Relaxed structures: P63/mcm Y5Si3(10-10) on R-3m PdCoO2(01-12)

1 cell of Y5Si3(10-10) on 3 of PdCoO2(01-12), with [0001] along [01-1-1]; the film is strained by +0.2% and −3.8% in the plane and +0.8% along its normal. The learned potential PET-MAD placed the film on the substrate, for up to three pairs of terminations. DFT then relaxed up to 6 Å on each side of the interface, with the rest of the substrate held and the rest of the film rigid, and the same atoms of each slab alone.

The interface (15 Co, 30 O, 15 Pd, 12 Si and 20 Y atoms), relaxed in r2SCAN+rVV10:
92
Lattice="0 6.133 0 -8.4511 0 0 0 0 38.4" pbc="T T F"
O -7.042 2.368 6.736
O -4.225 2.368 6.736
O -1.408 2.368 6.736
Pd -7.04 0.484 7.307
Pd -4.223 0.484 7.307
Pd -1.406 0.484 7.307
Co -8.45 3.41 7.279
Co -5.633 3.41 7.279
Co -2.816 3.41 7.279
O -7.041 4.635 7.723
O -4.224 4.635 7.723
O -1.407 4.635 7.723
O -5.633 3.045 9.082
O -2.816 3.045 9.082
O 0.001 3.045 9.082
Pd -8.45 1.116 9.614
Pd -5.633 1.116 9.614
Pd -2.816 1.116 9.614
Co -7.043 4.186 9.585
Co -4.226 4.186 9.585
Co -1.409 4.186 9.585
O -5.633 5.323 10.122
O -2.816 5.323 10.122
O 0.001 5.323 10.122
O -7.041 3.7 11.418
O -4.224 3.7 11.418
O -1.407 3.7 11.418
Pd -7.043 1.773 11.947
Pd -4.226 1.773 11.947
Pd -1.409 1.773 11.947
Co -5.634 4.839 11.947
Co -2.817 4.839 11.947
Co 0 4.839 11.947
O -7.048 5.979 12.486
O -4.225 5.982 12.46
O -1.404 5.982 12.482
O -0.002 4.343 13.781
O -5.635 4.358 13.764
O -2.813 4.355 13.767
Pd -5.635 2.406 14.212
Pd -2.814 2.408 14.246
Pd -0.005 2.402 14.287
Co -7.045 5.498 14.315
Co -4.216 5.506 14.288
Co -1.411 5.495 14.323
O -5.641 0.514 14.769
O -2.809 0.514 14.799
O 0 0.495 14.88
O -4.2 4.987 16.101
O -7.026 4.976 16.191
O -1.425 4.972 16.167
Pd -6.987 2.949 16.577
Pd -4.229 3.023 16.631
Co -5.539 0.009 16.69
Pd -1.473 3.006 16.658
Co -2.82 6.053 16.774
Co -0.048 6.078 16.777
O -4.193 1.109 17.263
O -7.003 1.006 17.415
O -1.493 1.092 17.481
Y -6.617 4.978 18.555
Y -8.37 2.005 18.794
Y -2.901 4.02 18.918
Y -3.349 0.92 19.223
Si -0.567 5.454 19.93
Si -5.551 2.784 20.136
Si -4.876 5.014 21.152
Si -1.49 2.182 21.353
Y -7.175 0.742 21.808
Y -7.573 3.802 21.908
Y -2.157 5.397 22.37
Y -4.091 2.377 22.536
Si -6.461 2.274 24.266
Y -1.093 2.278 24.266
Y -5.23 5.346 24.265
Si -8.311 5.356 24.264
Y -4.197 2.279 26.069
Y -2.126 5.341 26.066
Y -7.387 0.746 26.724
Y -7.385 3.812 26.721
Si -1.501 2.279 27.114
Si -4.819 5.346 27.114
Si -5.749 2.281 28.865
Si -0.572 5.342 28.859
Y -3.162 0.744 29.117
Y -3.16 3.809 29.119
Y -8.435 2.275 29.793
Y -6.34 5.343 29.791
Si -2.127 2.272 31.485
Si -4.198 5.341 31.486
Y -4.948 2.28 31.695
Y -1.375 5.345 31.69

The strained slab of P63/mcm Y5Si3(10-10) alone (12 Si and 20 Y atoms), relaxed in r2SCAN+rVV10:
32
Lattice="0 6.133 0 -8.4511 0 0 0 0 25.92" pbc="T T F"
Y -0.042 2.255 6.53
Y -6.226 5.321 6.53
Y -3.134 0.72 7.07
Y -3.135 3.786 7.068
Si -5.768 2.253 7.301
Si -0.5 5.317 7.3
Si -1.494 2.254 9.104
Si -4.772 5.319 9.103
Y -7.359 0.72 9.469
Y -7.358 3.786 9.476
Y -4.177 2.252 10.127
Y -2.089 5.318 10.126
Si -6.434 2.247 11.947
Y -1.065 2.251 11.947
Si -8.284 5.328 11.945
Y -5.202 5.318 11.946
Y -4.169 2.252 13.749
Y -2.099 5.313 13.747
Y -7.359 0.719 14.405
Y -7.357 3.784 14.402
Si -1.473 2.251 14.794
Si -4.791 5.319 14.794
Si -5.721 2.253 16.546
Si -0.544 5.314 16.54
Y -3.134 0.716 16.798
Y -3.132 3.782 16.799
Y -8.407 2.248 17.474
Y -6.312 5.315 17.472
Si -2.1 2.244 19.166
Si -4.17 5.314 19.167
Y -4.92 2.253 19.376
Y -1.348 5.318 19.37

The interface (15 Co, 30 O, 15 Pd, 12 Si and 20 Y atoms), relaxed in r2SCAN+rVV10:
92
Lattice="0 6.133 0 -8.4511 0 0 0 0 38.4" pbc="T T F"
O -7.042 2.368 6.801
O -4.225 2.368 6.801
O -1.408 2.368 6.801
Co -8.45 3.41 7.344
Co -5.633 3.41 7.344
Co -2.816 3.41 7.344
Pd -7.04 0.484 7.372
Pd -4.223 0.484 7.372
Pd -1.406 0.484 7.372
O -7.041 4.635 7.788
O -4.224 4.635 7.788
O -1.407 4.635 7.788
O -5.633 3.045 9.147
O -2.816 3.045 9.147
O 0.001 3.045 9.147
Co -7.043 4.186 9.65
Co -4.226 4.186 9.65
Co -1.409 4.186 9.65
Pd -8.45 1.116 9.679
Pd -5.633 1.116 9.679
Pd -2.816 1.116 9.679
O -5.633 5.323 10.187
O -2.816 5.323 10.187
O 0.001 5.323 10.187
O -7.041 3.7 11.483
O -4.224 3.7 11.483
O -1.407 3.7 11.483
Pd -7.043 1.773 12.011
Pd -4.226 1.773 12.011
Pd -1.409 1.773 12.011
Co -5.634 4.839 12.011
Co -2.817 4.839 12.011
Co 0 4.839 12.011
O -7.048 5.98 12.547
O -4.224 5.983 12.527
O -1.404 5.982 12.542
O -8.449 4.338 13.841
O -5.632 4.361 13.832
O -2.819 4.358 13.835
Pd -5.651 2.423 14.318
Pd -0.003 2.394 14.349
Pd -2.82 2.424 14.352
Co -7.038 5.494 14.378
Co -4.226 5.513 14.352
Co -1.402 5.488 14.371
O -5.65 0.522 14.847
O -8.443 0.489 14.934
O -2.802 0.507 14.881
O -1.432 4.941 16.179
O -6.975 4.971 16.239
O -4.217 5.044 16.17
Pd -7.099 3.002 16.748
Pd -1.486 2.983 16.71
Co -5.569 0.02 16.765
Pd -4.272 3.143 16.751
Co -8.445 5.983 16.829
Co -2.787 6.101 16.755
O -1.38 1.038 17.335
O -4.183 1.191 17.277
O -7.082 0.975 17.555
Si -0.383 3.803 18.629
Si -3.927 0.402 18.807
Y -6.507 5.2 18.928
Y -6.249 2.155 19.233
Y -1.118 0.682 19.431
Y -3.172 3.711 19.375
Y -0.078 3.749 21.428
Si -7.304 0.6 21.453
Y -4.217 0.643 21.494
Si -5.409 3.813 21.456
Y -3.188 3.716 23.247
Y -1.09 0.675 23.253
Y -6.364 2.192 23.895
Y -6.362 5.258 23.892
Si -3.785 0.657 24.312
Si -0.488 3.728 24.314
Si -8.013 0.654 25.925
Si -4.713 3.728 25.927
Y -2.137 2.191 26.344
Y -2.139 5.257 26.347
Y -5.332 0.657 26.99
Y -7.399 3.722 26.992
Y -8.42 0.653 28.769
Si -3.117 0.66 28.807
Y -4.313 3.722 28.772
Si -1.164 3.724 28.806
Y -5.365 0.653 30.776
Y -7.369 3.719 30.773
Y -2.139 2.193 31.188
Y -2.142 5.256 31.185
Si -8.153 0.652 31.571
Si -4.581 3.725 31.576

The strained slab of P63/mcm Y5Si3(10-10) alone (12 Si and 20 Y atoms), relaxed in r2SCAN+rVV10:
32
Lattice="0 6.133 0 -8.4511 0 0 0 0 25.92" pbc="T T F"
Si -3.958 0.663 6.484
Si -0.349 3.733 6.485
Y -6.375 2.203 6.923
Y -6.382 5.269 6.932
Y -1.146 0.671 7.298
Y -3.161 3.737 7.299
Si -7.325 0.672 9.293
Y -4.184 0.669 9.287
Si -5.433 3.733 9.293
Y -0.122 3.734 9.288
Y -1.109 0.668 11.071
Y -3.196 3.735 11.071
Y -6.38 2.203 11.736
Y -6.378 5.269 11.732
Si -3.801 0.668 12.152
Si -0.503 3.74 12.155
Si -8.028 0.665 13.765
Si -4.729 3.739 13.767
Y -2.153 2.202 14.184
Y -2.155 5.268 14.188
Y -5.347 0.668 14.831
Y -7.414 3.733 14.832
Y -8.435 0.664 16.609
Si -3.133 0.671 16.648
Y -4.329 3.733 16.613
Si -1.179 3.735 16.646
Y -5.38 0.664 18.617
Y -7.384 3.73 18.614
Y -2.154 2.204 19.029
Y -2.157 5.268 19.026
Si -8.168 0.664 19.412
Si -4.597 3.736 19.416

The interface (15 Co, 30 O, 15 Pd, 12 Si and 20 Y atoms), relaxed in r2SCAN+rVV10:
92
Lattice="0 6.133 0 -8.4511 0 0 0 0 38.4" pbc="T T F"
O -7.042 2.368 6.859
O -4.225 2.368 6.859
O -1.408 2.368 6.859
Pd -7.04 0.484 7.43
Pd -4.223 0.484 7.43
Pd -1.406 0.484 7.43
Co -8.45 3.41 7.402
Co -5.633 3.41 7.402
Co -2.816 3.41 7.402
O -7.041 4.635 7.846
O -4.224 4.635 7.846
O -1.407 4.635 7.846
O -5.633 3.045 9.205
O -2.816 3.045 9.205
O 0.001 3.045 9.205
Pd -8.45 1.116 9.737
Pd -5.633 1.116 9.737
Pd -2.816 1.116 9.737
Co -7.043 4.186 9.708
Co -4.226 4.186 9.708
Co -1.409 4.186 9.708
O -5.633 5.323 10.246
O -2.816 5.323 10.246
O 0.001 5.323 10.246
O -7.041 3.7 11.541
O -4.224 3.7 11.541
O -1.407 3.7 11.541
Pd -7.043 1.773 12.07
Pd -4.226 1.773 12.07
Pd -1.409 1.773 12.07
Co -5.634 4.839 12.07
Co -2.817 4.839 12.07
Co 0 4.839 12.07
O -7.041 5.979 12.618
O -4.228 5.981 12.613
O -1.408 5.987 12.572
O -5.631 4.338 13.9
O -0.002 4.35 13.886
O -2.827 4.356 13.891
Pd -8.425 2.392 14.352
Pd -5.623 2.387 14.377
Pd -2.863 2.417 14.408
Co -1.413 5.52 14.39
Co -7.03 5.487 14.45
Co -4.241 5.488 14.458
O -8.418 0.496 14.956
O -5.641 0.501 14.966
O -2.855 0.507 14.974
O -1.44 4.984 16.13
O -7.003 4.935 16.348
O -4.23 4.988 16.33
Pd -1.39 3.05 16.538
Pd -7.026 2.836 16.705
Co -0.078 5.979 16.869
Co -2.784 6.059 16.851
Pd -4.265 3.054 16.963
Co -5.539 6.127 16.968
O -1.372 1.12 17.18
O -4.178 1.085 17.693
O -7.166 0.884 17.779
Y -6.815 4.776 18.677
Y -2.456 1.924 18.826
Si -7.865 2.022 18.905
Si -1.26 4.982 18.852
Y -3.473 4.94 20.548
Y -5.559 1.816 20.576
Y -0.25 3.381 21.155
Y -0.391 0.347 21.35
Si -6.136 4.984 21.561
Si -2.93 1.926 21.675
Si -7.088 1.871 23.245
Si -1.984 4.873 23.237
Y -4.542 0.343 23.668
Y -4.544 3.409 23.671
Y -1.35 1.877 24.327
Y -7.735 4.943 24.323
Y -6.7 1.876 26.127
Si -3.617 1.872 26.127
Y -2.386 4.944 26.126
Si -5.467 4.954 26.125
Y -1.36 1.876 27.915
Y -7.726 4.942 27.914
Y -4.543 0.345 28.575
Y -4.537 3.411 28.569
Si -7.13 1.882 28.992
Si -1.953 4.944 28.991
Si -2.924 1.879 30.716
Si -6.162 4.941 30.718
Y -0.319 0.347 30.965
Y -0.316 3.414 30.972
Y -5.646 1.886 31.523
Y -3.437 4.948 31.528

The strained slab of P63/mcm Y5Si3(10-10) alone (12 Si and 20 Y atoms), relaxed in r2SCAN+rVV10:
32
Lattice="0 6.133 0 -8.4511 0 0 0 0 25.92" pbc="T T F"
Y -2.051 1.849 6.499
Y -7.049 4.913 6.499
Si -7.722 1.848 6.752
Si -1.379 4.915 6.753
Y -5.611 1.849 8.487
Y -3.49 4.914 8.487
Y -0.325 0.315 9.121
Y -0.325 3.381 9.12
Si -2.916 1.849 9.339
Si -6.184 4.914 9.339
Si -7.12 1.848 11.121
Si -1.98 4.914 11.121
Y -4.549 0.315 11.515
Y -4.551 3.381 11.518
Y -1.357 1.849 12.175
Y -7.742 4.915 12.17
Y -6.707 1.848 13.974
Si -3.624 1.845 13.974
Si -5.474 4.926 13.973
Y -2.393 4.916 13.974
Y -1.367 1.848 15.763
Y -7.733 4.914 15.761
Y -4.55 0.317 16.422
Y -4.544 3.383 16.416
Si -7.137 1.854 16.839
Si -1.96 4.916 16.838
Si -2.93 1.851 18.564
Si -6.169 4.913 18.566
Y -0.326 0.319 18.812
Y -0.323 3.386 18.819
Y -5.653 1.858 19.371
Y -3.444 4.92 19.375
